Orthorhombic FrPdSe2 from first principles

FrPdSe2 was modelled from FrPtO2 (Cmcm; itself a constructed crystal) by replacing Pt by Pd, then replacing O by Se.

Method
The geometry is from r2SCAN (our DFT code, 500 eV cutoff) under symmetry constraints. Values from the hybrid HSE06 (our DFT code), PBEsol (our DFT code) and r2SCAN+D3(BJ) (our DFT code) follow a separate relaxation.

Computing times, on virtual CPUs of a shared Intel Xeon server
Method | k-points | One run
r2SCAN (our DFT code) | 7×7×6 | 5.7 min on 4 CPUs
PBEsol (our DFT code) | 7×7×6 | 3.2 min on 6 CPUs
TASK (VASP) | 7×7×6 | not given
r2SCAN+D3(BJ) (our DFT code) | 7×7×6 | 2.7 min on 2 CPUs
HISS (our DFT code) | 6×6×5 | 3.2 min on 12 CPUs
HSE06 (our DFT code) | 6×6×5 | 2.8 min on 16 CPUs
One run is the wall time to compute the 8-atom cell from scratch, at fixed geometry with those k-points, plus any analysis of its bands, orbitals and charges, which differs between methods.

HSE06 tends to make a metal's bands too wide and its moments too large, so a GGA is often nearer to measurement. The density of states is a broadened average over interpolated bands, and can be 20% or more from the value at the Fermi level itself.

Structure
The crystal is orthorhombic (Cmcm). Its primitive cell in fractional coordinates:
a, b, c = 7.773, 7.773, 7.285 Å; α, β, γ = 90°, 90°, 130.23°
Se 0.6141 0.3859 0.001
Se 0.3859 0.6141 0.999
Se 0.3859 0.6141 0.501
Se 0.6141 0.3859 0.499
Pd 0.5011 0.4989 0.75
Pd 0.4989 0.5011 0.25
Fr 0.8452 0.1548 0.75
Fr 0.1548 0.8452 0.25

Stability
At 0 K, r2SCAN finds no imaginary vibration at the zone centre.

Properties
Property | r2SCAN | HSE06 | PBEsol | r2SCAN+D3(BJ)
Formation energy (eV/atom) | −0.628 | −0.596 | −0.504 | −0.573
Volume per atom (Å³) | 42.00 | 42.46 | 39.91 | 39.31
Density of states at E_F (states/eV per atom) | 0.85 | 0.76 | 0.84 | 0.85
Highest phonon at Γ (cm⁻¹) | 265 | n/a | 273 | n/a

It has no band gap in r2SCAN, and the states at the Fermi level are mainly Se p and Pd d. It has none in HISS or HSE06 either. The machine-learned potential PET-MAD-S 1.6 has no result, as it relaxes the crystal to another structure.